Relaxed crystal structures

Ba3In2O6 (I4/mmm), relaxed in r2SCAN:
{"group": "I4/mmm", "cell": {"a": 4.203, "c": 21.653}, "sites": [["Ba", "2a", 0, 0, 0], ["Ba", "4e", 0, 0, 0.1831], ["In", "4e", 0, 0, 0.3977], ["O", "4e", 0, 0, 0.3016], ["O", "8g", 0, 0.5, 0.084]]}
